Relaxed surfaces of PdSb (P63/mmc)

Miller indices refer to the conventional cell with roughly a = 4.1 Å, c = 5.6 Å. A slab's termination, or an adsorbate's site, needn't be the most stable one. Unless it was free, the lattice is the bulk crystal's, which may come from another functional.

A (0001) slab with Sb beyond the crystal's formula (Pd4Sb5), relaxed in r2SCAN+rVV10:
9
Lattice="4.0927 0 0 -2.0463 3.5444 0 0 0 25.5053" pbc="T T F"
Sb 0 2.363 7.252
Pd 0 0 8.545
Sb 2.046 1.181 9.847
Pd 0 0 11.368
Sb 0 2.363 12.753
Pd 0 0 14.138
Sb 2.046 1.181 15.658
Pd 0 0 16.96
Sb 0 2.363 18.253
